Relaxed structures from a DFT study of HF adsorbed on InP(100)-(2×2), ending in P dimers with one H each

They can include metastable forms and reference structures, such as a clean host or a free molecule. Learned potentials proposed many of the starting structures, and made any amorphous part.

A slab (FH9In32P40), relaxed in r2SCAN+rVV10 with the first 36 atoms held:
82
Lattice="11.7716 0 0 0 11.7716 0 0 0 31" pbc="T T F"
H 9.888 3.954 5
H 4.827 4.875 5
H 4.002 9.84 5
H 10.713 10.761 5
P 0.841 0.858 5.992
P 7.988 2.084 5.992
P 6.727 6.744 5.992
P 2.102 7.97 5.992
P 9.548 3.659 6.342
P 5.167 5.169 6.342
P 3.662 9.545 6.342
P 11.052 11.055 6.342
In 8.865 0.208 7.516
In 11.735 2.735 7.516
In 6.096 2.969 7.502
In 8.619 5.86 7.502
In 2.979 6.093 7.516
In 5.849 8.621 7.516
In 0.21 8.854 7.502
In 2.733 11.746 7.502
P 4.414 1.472 8.81
P 10.3 7.357 8.81
P 1.472 4.414 8.851
P 7.357 10.3 8.851
P 7.357 4.414 9.139
P 1.472 10.3 9.139
P 10.3 1.472 9.177
P 4.414 7.357 9.177
In 0 0 10.48
In 5.886 0 10.48
In 2.943 2.943 10.48
In 8.829 2.943 10.48
In 0 5.886 10.48
In 5.886 5.886 10.48
In 2.943 8.829 10.48
In 8.829 8.829 10.48
P 4.471 4.341 11.945
P 10.245 4.484 11.949
P 10.352 10.232 11.945
P 4.361 10.372 11.948
P 1.542 1.418 11.953
P 7.287 1.526 11.961
P 7.43 7.301 11.954
P 1.398 7.414 11.958
In 0.003 2.954 13.247
In 2.935 5.864 13.239
In 5.902 8.853 13.242
In 8.822 11.753 13.253
In 2.969 0.012 13.59
In 5.859 2.937 13.597
In 8.851 5.892 13.593
In 11.741 8.827 13.591
P 10.313 1.456 14.627
P 4.425 7.351 14.6
P 1.476 4.406 14.652
P 7.363 10.297 14.667
P 7.357 4.413 15.141
P 1.467 10.312 15.123
P 4.412 1.474 15.189
P 10.289 7.365 15.18
In 8.896 2.679 16.337
In 0.222 5.804 16.344
In 5.822 6.147 16.341
In 3.02 8.602 16.296
In 11.702 0.23 16.377
In 2.679 3.004 16.383
In 8.582 8.904 16.401
In 6.141 11.707 16.378
P 11.043 3.652 17.527
P 3.666 5.176 17.539
P 5.155 9.544 17.523
P 9.549 11.059 17.554
P 2.103 6.74 17.805
P 7.99 0.855 17.896
P 0.831 2.093 17.903
P 6.711 7.98 17.896
F 0.429 9.19 18.658
H 0.977 8.442 18.825
H 10.7 3.983 18.859
H 3.987 4.888 18.887
H 4.791 9.853 18.855
H 9.893 10.746 18.889

A slab (FH9In32P40), relaxed in r2SCAN+rVV10 with the first 36 atoms held:
82
Lattice="11.7716 0 0 0 11.7716 0 0 0 31" pbc="T T F"
H 9.888 3.954 5
H 4.827 4.875 5
H 4.002 9.84 5
H 10.713 10.761 5
P 0.841 0.858 5.992
P 7.988 2.084 5.992
P 6.727 6.744 5.992
P 2.102 7.97 5.992
P 9.548 3.659 6.342
P 5.167 5.169 6.342
P 3.662 9.545 6.342
P 11.052 11.055 6.342
In 8.865 0.208 7.516
In 11.735 2.735 7.516
In 6.096 2.969 7.502
In 8.619 5.86 7.502
In 2.979 6.093 7.516
In 5.849 8.621 7.516
In 0.21 8.854 7.502
In 2.733 11.746 7.502
P 4.414 1.472 8.81
P 10.3 7.357 8.81
P 1.472 4.414 8.851
P 7.357 10.3 8.851
P 7.357 4.414 9.139
P 1.472 10.3 9.139
P 10.3 1.472 9.177
P 4.414 7.357 9.177
In 0 0 10.48
In 5.886 0 10.48
In 2.943 2.943 10.48
In 8.829 2.943 10.48
In 0 5.886 10.48
In 5.886 5.886 10.48
In 2.943 8.829 10.48
In 8.829 8.829 10.48
P 4.471 4.341 11.945
P 10.245 4.484 11.949
P 10.352 10.232 11.945
P 4.36 10.372 11.948
P 1.542 1.417 11.953
P 7.287 1.526 11.96
P 7.429 7.302 11.954
P 1.398 7.414 11.958
In 0.003 2.954 13.246
In 2.935 5.864 13.239
In 5.902 8.854 13.243
In 8.822 11.753 13.253
In 2.968 0.012 13.591
In 5.858 2.937 13.596
In 8.851 5.893 13.592
In 11.741 8.827 13.592
P 10.311 1.459 14.624
P 4.424 7.351 14.6
P 1.476 4.406 14.651
P 7.364 10.295 14.668
P 7.356 4.414 15.14
P 1.466 10.312 15.126
P 4.412 1.474 15.188
P 10.289 7.365 15.179
In 8.896 2.682 16.336
In 0.224 5.806 16.342
In 5.822 6.148 16.34
In 3.021 8.603 16.297
In 11.699 0.234 16.374
In 2.678 3.005 16.382
In 8.584 8.905 16.404
In 6.142 11.708 16.377
P 11.043 3.655 17.525
P 3.666 5.175 17.539
P 5.157 9.545 17.522
P 9.547 11.062 17.554
P 2.105 6.741 17.803
P 7.989 0.858 17.894
P 0.829 2.095 17.901
P 6.711 7.98 17.897
F 0.255 9.059 18.625
H 0.846 8.35 18.805
H 10.7 3.987 18.858
H 3.987 4.889 18.887
H 4.792 9.854 18.854
H 9.892 10.75 18.888

A slab (FH9In32P40), relaxed in r2SCAN+rVV10 with the first 36 atoms held:
82
Lattice="11.7716 0 0 0 11.7716 0 0 0 31" pbc="T T F"
H 9.888 3.954 5
H 4.827 4.875 5
H 4.002 9.84 5
H 10.713 10.761 5
P 0.841 0.858 5.992
P 7.988 2.084 5.992
P 6.727 6.744 5.992
P 2.102 7.97 5.992
P 9.548 3.659 6.342
P 5.167 5.169 6.342
P 3.662 9.545 6.342
P 11.052 11.055 6.342
In 8.865 0.208 7.516
In 11.735 2.735 7.516
In 6.096 2.969 7.502
In 8.619 5.86 7.502
In 2.979 6.093 7.516
In 5.849 8.621 7.516
In 0.21 8.854 7.502
In 2.733 11.746 7.502
P 4.414 1.472 8.81
P 10.3 7.357 8.81
P 1.472 4.414 8.851
P 7.357 10.3 8.851
P 7.357 4.414 9.139
P 1.472 10.3 9.139
P 10.3 1.472 9.177
P 4.414 7.357 9.177
In 0 0 10.48
In 5.886 0 10.48
In 2.943 2.943 10.48
In 8.829 2.943 10.48
In 0 5.886 10.48
In 5.886 5.886 10.48
In 2.943 8.829 10.48
In 8.829 8.829 10.48
P 4.466 4.346 11.945
P 10.246 4.487 11.948
P 10.357 10.227 11.945
P 4.359 10.37 11.949
P 1.544 1.416 11.954
P 7.284 1.528 11.958
P 7.428 7.303 11.953
P 1.401 7.412 11.96
In 0.016 2.968 13.242
In 5.889 8.84 13.247
In 8.821 11.75 13.239
In 2.937 5.868 13.253
In 2.965 0.007 13.593
In 5.855 2.942 13.591
In 8.854 5.898 13.59
In 11.744 8.823 13.596
P 10.31 1.465 14.6
P 4.426 7.343 14.625
P 1.476 4.411 14.666
P 7.361 10.292 14.652
P 7.352 4.427 15.124
P 1.47 10.3 15.14
P 4.402 1.48 15.179
P 10.297 7.361 15.189
In 11.706 0.262 16.34
In 8.905 2.717 16.296
In 3.01 8.566 16.337
In 6.108 11.691 16.343
In 2.696 3.019 16.4
In 0.255 5.822 16.378
In 5.815 6.119 16.375
In 8.564 8.891 16.383
P 11.04 3.659 17.522
P 5.156 9.54 17.526
P 9.551 11.063 17.539
P 3.663 5.175 17.552
P 7.987 0.856 17.804
P 0.824 2.095 17.896
P 2.104 6.742 17.895
P 6.715 7.98 17.902
F 6.26 3.269 18.651
H 6.82 2.531 18.817
H 10.675 3.968 18.854
H 4.007 4.861 18.886
H 4.813 9.873 18.858
H 9.871 10.776 18.887

A slab (FH9In32P40), relaxed in r2SCAN+rVV10 with the first 36 atoms held:
82
Lattice="11.7716 0 0 0 11.7716 0 0 0 31" pbc="T T F"
H 9.888 3.954 5
H 4.827 4.875 5
H 4.002 9.84 5
H 10.713 10.761 5
P 0.841 0.858 5.992
P 7.988 2.084 5.992
P 6.727 6.744 5.992
P 2.102 7.97 5.992
P 9.548 3.659 6.342
P 5.167 5.169 6.342
P 3.662 9.545 6.342
P 11.052 11.055 6.342
In 8.865 0.208 7.516
In 11.735 2.735 7.516
In 6.096 2.969 7.502
In 8.619 5.86 7.502
In 2.979 6.093 7.516
In 5.849 8.621 7.516
In 0.21 8.854 7.502
In 2.733 11.746 7.502
P 4.414 1.472 8.81
P 10.3 7.357 8.81
P 1.472 4.414 8.851
P 7.357 10.3 8.851
P 7.357 4.414 9.139
P 1.472 10.3 9.139
P 10.3 1.472 9.177
P 4.414 7.357 9.177
In 0 0 10.48
In 5.886 0 10.48
In 2.943 2.943 10.48
In 8.829 2.943 10.48
In 0 5.886 10.48
In 5.886 5.886 10.48
In 2.943 8.829 10.48
In 8.829 8.829 10.48
P 4.465 4.347 11.945
P 10.246 4.487 11.947
P 10.357 10.227 11.945
P 4.36 10.369 11.95
P 1.544 1.416 11.954
P 7.285 1.527 11.957
P 7.428 7.304 11.954
P 1.401 7.412 11.961
In 0.013 2.966 13.241
In 5.889 8.84 13.249
In 8.821 11.75 13.24
In 2.937 5.868 13.253
In 2.964 0.004 13.593
In 5.855 2.942 13.588
In 8.854 5.898 13.59
In 11.743 8.822 13.597
P 10.308 1.467 14.601
P 4.429 7.341 14.627
P 1.47 4.415 14.664
P 7.361 10.294 14.655
P 7.351 4.424 15.12
P 1.47 10.297 15.142
P 4.402 1.479 15.178
P 10.297 7.359 15.191
In 11.705 0.262 16.34
In 8.902 2.719 16.3
In 3.009 8.562 16.337
In 6.104 11.687 16.347
In 2.686 3.016 16.39
In 0.251 5.819 16.384
In 5.824 6.119 16.376
In 8.564 8.891 16.386
P 11.034 3.657 17.528
P 3.668 5.168 17.544
P 5.154 9.537 17.528
P 9.552 11.063 17.537
P 7.984 0.852 17.809
P 0.823 2.096 17.894
P 2.108 6.735 17.896
P 6.715 7.98 17.906
H 7.351 2.717 18.935
F 7.015 3.597 18.873
H 10.669 3.965 18.86
H 4.012 4.852 18.879
H 4.811 9.87 18.859
H 9.872 10.776 18.886
